Relaxed structures: Pnma NiGe(101) on Fm-3m CdF2(111)

2 cells of NiGe(101) on 4 of CdF2(111), with [010] along [1-21]; the film is strained by −3.1% and −3.9% in the plane and +2.8% along its normal. The learned potential PET-MAD placed the film on the substrate, for up to three pairs of terminations. DFT then relaxed up to 6 Å on each side of the interface, with the rest of the substrate held and the rest of the film rigid, and the same atoms of each slab alone.

The interface (24 Cd, 48 F, 24 Ge and 24 Ni atoms), relaxed in r2SCAN+rVV10:
120
Lattice="0 6.5872 0 -7.6063 0 0 0 0 44.8" pbc="T T F"
F -7.605 0.004 7.271
F -3.802 0.004 7.271
F -5.703 3.297 7.271
F -1.9 3.297 7.271
Cd -5.701 1.1 8.049
Cd -1.898 1.1 8.049
Cd -7.603 4.394 8.049
Cd -3.8 4.394 8.049
F -7.604 2.197 8.845
F -3.801 2.197 8.845
F -5.703 5.491 8.845
F -1.899 5.491 8.845
F -5.704 1.099 10.388
F -1.901 1.099 10.388
F -7.605 4.393 10.388
F -3.802 4.393 10.388
Cd -3.803 2.196 11.151
Cd 0.001 2.196 11.151
Cd -5.704 5.489 11.151
Cd -1.901 5.489 11.151
F -3.804 0 11.933
F 0 0 11.933
F -5.705 3.293 11.933
F -1.902 3.293 11.933
F -3.803 2.196 13.472
F 0 2.196 13.472
F -5.705 5.489 13.472
F -1.902 5.489 13.472
Cd -3.803 0 14.249
Cd 0 0 14.249
Cd -5.705 3.294 14.249
Cd -1.902 3.294 14.249
F -5.705 1.098 15.025
F -1.902 1.098 15.025
F -3.803 4.391 15.025
F 0 4.391 15.025
F -3.803 0 16.578
F 0 0 16.578
F -5.705 3.294 16.578
F -1.902 3.294 16.578
Cd -5.705 1.098 17.354
Cd -1.902 1.098 17.354
Cd -3.803 4.391 17.354
Cd 0 4.391 17.354
F -3.803 2.196 18.13
F 0 2.196 18.13
F -5.705 5.489 18.13
F -1.902 5.489 18.13
F -5.72 1.075 19.687
F -1.895 1.082 19.68
F -3.814 4.391 19.68
F -0.002 4.408 19.673
Cd -3.794 2.191 20.423
Cd -0.025 2.187 20.456
Cd -5.718 5.488 20.456
Cd -1.898 5.477 20.468
F -5.735 3.258 21.177
F -1.89 3.32 21.212
F -3.785 6.57 21.23
F -0.028 6.58 21.291
F -3.76 2.247 22.689
F -0.089 2.205 22.793
F -5.707 5.433 22.755
F -1.909 5.44 22.863
Cd -5.674 3.254 23.454
Cd -3.813 6.555 23.53
Cd -0.058 0.046 23.616
Cd -1.955 3.254 23.623
F -5.647 1.116 24.047
F -7.529 4.343 24.295
F -2.079 1.107 24.407
F -3.866 4.364 24.392
Ge -7.569 3.934 26.334
Ge -7.248 0.727 26.366
Ge -4.12 4.041 26.756
Ge -4.41 0.712 26.866
Ni -2.017 0.735 27.21
Ni -5.869 2.588 27.152
Ni -5.904 5.445 27.173
Ni -1.984 4.025 27.314
Ni -3.636 2.314 28.579
Ni -3.627 5.717 28.583
Ni -7.327 0.735 28.711
Ge -1.383 2.347 28.801
Ni -7.376 4.033 28.788
Ge -1.377 5.709 28.793
Ge -5.817 2.399 29.471
Ge -5.813 5.661 29.479
Ge -3.803 0.729 30.324
Ge -3.794 4.02 30.278
Ge -0.705 0.733 30.995
Ge -0.689 4.025 31.002
Ni -6.05 0.737 31.187
Ni -2.316 2.39 31.193
Ni -6.035 4.024 31.208
Ni -2.316 5.66 31.189
Ni -3.792 0.732 32.693
Ni -0.07 2.38 32.652
Ni -3.792 4.026 32.693
Ni -0.07 5.673 32.652
Ge -5.42 2.378 32.853
Ge -5.42 5.672 32.853
Ge -2.303 2.379 33.533
Ge -2.303 5.672 33.533
Ge -0.281 0.733 34.357
Ge -0.281 4.027 34.357
Ge -4.748 0.733 35.033
Ge -4.748 4.026 35.033
Ni -6.386 2.38 35.126
Ni -6.386 5.674 35.126
Ni -2.477 0.732 35.24
Ni -2.477 4.026 35.24
Ni -4.114 2.379 36.553
Ni -4.114 5.673 36.553
Ni -0.211 0.733 36.68
Ni -0.211 4.026 36.68
Ge -1.867 2.38 36.965
Ge -1.867 5.673 36.965
Ge -6.24 2.378 37.509
Ge -6.24 5.672 37.509

The strained slab of Pnma NiGe(101) alone (24 Ge and 24 Ni atoms), relaxed in r2SCAN+rVV10:
48
Lattice="0 6.5872 0 -7.6063 0 0 0 0 25.6" pbc="T T F"
Ge -7.447 0.71 7.246
Ge -7.545 4.006 7.216
Ge -4.357 0.713 7.717
Ge -4.224 4.003 7.656
Ni -2.056 0.716 8.14
Ni -5.932 2.463 8.052
Ni -5.93 5.547 8.052
Ni -2.034 4.001 8.168
Ni -3.668 2.343 9.468
Ni -3.668 5.667 9.467
Ni -7.37 0.71 9.615
Ni -7.395 4.006 9.621
Ge -1.412 2.345 9.684
Ge -1.414 5.665 9.678
Ge -5.854 2.367 10.357
Ge -5.853 5.643 10.358
Ge -3.833 0.711 11.19
Ge -3.832 4.005 11.177
Ge -0.733 0.711 11.878
Ge -0.725 4.006 11.872
Ni -6.078 0.711 12.074
Ni -2.348 2.364 12.071
Ni -6.074 4.004 12.083
Ni -2.348 5.646 12.071
Ni -0.107 2.359 13.532
Ni -0.107 5.652 13.532
Ni -3.829 0.711 13.573
Ni -3.829 4.005 13.573
Ge -5.457 2.357 13.733
Ge -5.457 5.651 13.733
Ge -2.34 2.358 14.413
Ge -2.34 5.651 14.413
Ge -0.318 0.712 15.237
Ge -0.318 4.006 15.237
Ge -4.785 0.712 15.913
Ge -4.785 4.005 15.913
Ni -6.423 2.359 16.006
Ni -6.423 5.653 16.006
Ni -2.514 0.711 16.12
Ni -2.514 4.005 16.12
Ni -4.151 2.358 17.433
Ni -4.151 5.652 17.433
Ni -0.248 0.712 17.56
Ni -0.248 4.005 17.56
Ge -1.903 2.358 17.844
Ge -1.903 5.652 17.844
Ge -6.277 2.357 18.389
Ge -6.277 5.651 18.389

The interface (24 Cd, 48 F, 24 Ge and 24 Ni atoms), relaxed in r2SCAN+rVV10:
120
Lattice="0 6.5872 0 -7.6063 0 0 0 0 43.2" pbc="T T F"
F -7.605 0.004 6.748
F -3.802 0.004 6.748
F -5.703 3.297 6.748
F -1.9 3.297 6.748
Cd -5.701 1.1 7.526
Cd -1.898 1.1 7.526
Cd -7.603 4.394 7.526
Cd -3.8 4.394 7.526
F -7.604 2.197 8.322
F -3.801 2.197 8.322
F -5.703 5.491 8.322
F -1.899 5.491 8.322
F -5.704 1.099 9.865
F -1.901 1.099 9.865
F -7.605 4.393 9.865
F -3.802 4.393 9.865
Cd -3.803 2.196 10.628
Cd 0.001 2.196 10.628
Cd -5.704 5.489 10.628
Cd -1.901 5.489 10.628
F -3.804 0 11.411
F 0 0 11.411
F -5.705 3.293 11.411
F -1.902 3.293 11.411
F -3.803 2.196 12.949
F 0 2.196 12.949
F -5.705 5.489 12.949
F -1.902 5.489 12.949
Cd -3.803 0 13.726
Cd 0 0 13.726
Cd -5.705 3.294 13.726
Cd -1.902 3.294 13.726
F -5.705 1.098 14.502
F -1.902 1.098 14.502
F -3.803 4.391 14.502
F 0 4.391 14.502
F -3.803 0 16.055
F 0 0 16.055
F -5.705 3.294 16.055
F -1.902 3.294 16.055
Cd -5.705 1.098 16.831
Cd -1.902 1.098 16.831
Cd -3.803 4.391 16.831
Cd 0 4.391 16.831
F -3.803 2.196 17.607
F 0 2.196 17.607
F -5.705 5.489 17.607
F -1.902 5.489 17.607
F -3.815 4.393 19.124
F -5.717 1.092 19.151
F -1.897 1.104 19.175
F -7.59 4.408 19.176
Cd -7.589 2.222 19.895
Cd -1.951 5.523 19.939
Cd -3.792 2.15 19.953
Cd -5.691 5.481 19.955
F -0.004 0 20.726
F -5.606 3.272 20.707
F -1.952 3.378 20.659
F -3.861 6.547 20.748
F -0.025 2.399 22.118
F -3.603 2.054 22.305
F -1.984 5.633 22.343
F -5.744 5.355 22.361
Cd -1.884 3.332 22.949
Cd -0.029 0.002 22.981
Cd -5.677 3.259 23.002
F -5.803 1.117 23.38
Cd -3.822 6.565 23.358
F -3.735 4.134 23.925
F -0.267 4.492 24.016
F -1.279 1.46 24.173
Ge -5.873 1.957 25.878
Ni -4.244 3.597 25.896
Ni -0.399 5.247 25.906
Ni -4.157 0.446 26.005
Ni -0.501 1.921 25.958
Ge -5.754 5.398 25.974
Ge -2.671 5.34 26.482
Ge -2.702 2.03 26.734
Ge -0.677 0.276 27.522
Ge -0.703 3.624 27.502
Ge -5.164 3.612 28.079
Ge -5.18 0.338 28.17
Ni -2.916 0.263 28.408
Ni -6.808 1.981 28.358
Ni -2.92 3.76 28.393
Ni -6.776 5.243 28.372
Ni -4.556 2.002 29.817
Ni -4.556 5.258 29.838
Ni -0.675 0.357 29.868
Ni -0.668 3.627 29.863
Ge -2.313 2.003 29.988
Ge -2.289 5.287 30.082
Ge -6.786 1.989 30.705
Ge -6.789 5.279 30.703
Ge -4.765 0.338 31.53
Ge -4.765 3.632 31.53
Ge -1.631 0.338 32.209
Ge -1.631 3.632 32.209
Ni -3.26 1.986 32.343
Ni -3.26 5.28 32.343
Ni -6.983 0.336 32.401
Ni -6.983 3.63 32.401
Ni -4.761 0.336 33.844
Ni -1.02 1.985 33.821
Ni -4.761 3.63 33.844
Ni -1.02 5.279 33.821
Ge -6.351 1.983 34.091
Ge -6.351 5.276 34.091
Ge -3.256 1.985 34.692
Ge -3.256 5.279 34.692
Ge -1.259 0.34 35.661
Ge -1.259 3.634 35.661
Ni -7.317 1.987 36.194
Ni -7.317 5.281 36.194
Ni -3.467 0.339 36.255
Ni -3.467 3.633 36.255
Ge -5.699 0.341 36.457
Ge -5.699 3.634 36.457

The strained slab of Pnma NiGe(101) alone (24 Ge and 24 Ni atoms), relaxed in r2SCAN+rVV10:
48
Lattice="0 6.5872 0 -7.6063 0 0 0 0 24" pbc="T T F"
Ge -5.913 2.005 6.603
Ge -5.796 5.299 6.811
Ni -0.493 2.004 6.947
Ni -0.458 5.299 6.943
Ni -4.248 0.483 7.027
Ni -4.248 3.527 7.027
Ge -2.728 5.298 7.49
Ge -2.66 2.005 7.694
Ge -0.677 0.352 8.506
Ge -0.677 3.657 8.505
Ge -5.193 0.36 9.124
Ge -5.193 3.649 9.124
Ni -2.92 0.26 9.391
Ni -6.786 2.005 9.409
Ni -2.92 3.75 9.391
Ni -6.784 5.298 9.399
Ni -4.564 2.005 10.835
Ni -4.562 5.299 10.842
Ni -0.677 0.373 10.881
Ni -0.677 3.636 10.881
Ge -2.32 2.005 10.984
Ge -2.294 5.298 11.078
Ge -6.787 2.004 11.728
Ge -6.791 5.298 11.718
Ge -4.766 0.358 12.541
Ge -4.766 3.652 12.541
Ge -1.632 0.358 13.22
Ge -1.632 3.652 13.22
Ni -6.984 0.356 13.412
Ni -3.261 2.007 13.354
Ni -6.984 3.65 13.412
Ni -3.261 5.3 13.354
Ni -1.021 2.005 14.832
Ni -1.021 5.299 14.832
Ni -4.761 0.356 14.855
Ni -4.761 3.65 14.855
Ge -6.352 2.003 15.102
Ge -6.352 5.296 15.102
Ge -3.257 2.005 15.703
Ge -3.257 5.299 15.703
Ge -1.26 0.36 16.672
Ge -1.26 3.654 16.672
Ni -7.318 2.007 17.206
Ni -7.318 5.301 17.206
Ni -3.468 0.359 17.266
Ni -3.468 3.653 17.266
Ge -5.7 0.361 17.468
Ge -5.7 3.654 17.468
